Relaxed crystal structures

Ca3Ni2Ga3 (Cmcm), relaxed in r2SCAN:
{"group": "Cmcm", "cell": {"a": 4.097, "b": 10.787, "c": 14.95}, "sites": [["Ca", "4c", 0, 0.1397, 0.25], ["Ca", "8f", 0, 0.4383, 0.1066], ["Ni", "8f", 0, 0.2736, 0.608], ["Ga", "4c", 0, 0.8402, 0.25], ["Ga", "8f", 0, 0.1644, 0.0384]]}

CaNiH3 (Pm-3m), relaxed in revTPSS:
{"group": "Pm-3m", "cell": {"a": 3.512}, "sites": [["Ca", "1a", 0, 0, 0], ["Ni", "1b", 0.5, 0.5, 0.5], ["H", "3c", 0, 0.5, 0.5]]}

Ca4MgNi3H12 (Im-3m), relaxed in r2SCAN:
{"group": "Im-3m", "cell": {"a": 7.178}, "sites": [["Mg", "2a", 0, 0, 0], ["Ni", "6b", 0, 0.5, 0.5], ["Ca", "8c", 0.25, 0.25, 0.25], ["H", "12d", 0.25, 0, 0.5], ["H", "12e", 0.2692, 0, 0]]}

KSrNi2H6 (Fm-3m), relaxed in r2SCAN:
{"group": "Fm-3m", "cell": {"a": 7.302}, "sites": [["K", "4a", 0, 0, 0], ["Sr", "4b", 0.5, 0.5, 0.5], ["Ni", "8c", 0.25, 0.25, 0.25], ["H", "24d", 0, 0.25, 0.25]]}

SrNiH3 (P63/mmc), relaxed in r2SCAN:
{"group": "P6_3/mmc", "cell": {"a": 5.194, "c": 4.71}, "sites": [["Sr", "2d", "1/3", "2/3", 0.75], ["Ni", "2a", 0, 0, 0], ["H", "6h", 0.1421, 0.2842, 0.25]]}

SrNiH3 (P63/mmc), relaxed in r2SCAN:
{"group": "P6_3/mmc", "cell": {"a": 5.192, "c": 8.752}, "sites": [["Sr", "2a", 0, 0, 0], ["Sr", "2c", "1/3", "2/3", 0.25], ["Ni", "4f", "1/3", "2/3", 0.6109], ["H", "6g", 0.5, 0, 0], ["H", "6h", 0.8082, 0.6164, 0.25]]}

SrNiH3 (P63/mmc), relaxed in r2SCAN:
{"group": "P6_3/mmc", "cell": {"a": 5.186, "c": 12.957}, "sites": [["Sr", "2b", 0, 0, 0.25], ["Sr", "4f", "1/3", "2/3", 0.0834], ["Ni", "2a", 0, 0, 0], ["Ni", "4f", "1/3", "2/3", 0.8441], ["H", "6h", 0.5258, 0.0516, 0.25], ["H", "12k", 0.832, 0.664, 0.0814]]}

SrNiH3 (Cmcm), relaxed in r2SCAN:
{"group": "Cmcm", "cell": {"a": 5.509, "b": 8.721, "c": 4.836}, "sites": [["Sr", "4c", 0, 0.1995, 0.25], ["Ni", "4c", 0, 0.5462, 0.25], ["H", "4c", 0, 0.7338, 0.25], ["H", "8e", 0.309, 0, 0]]}
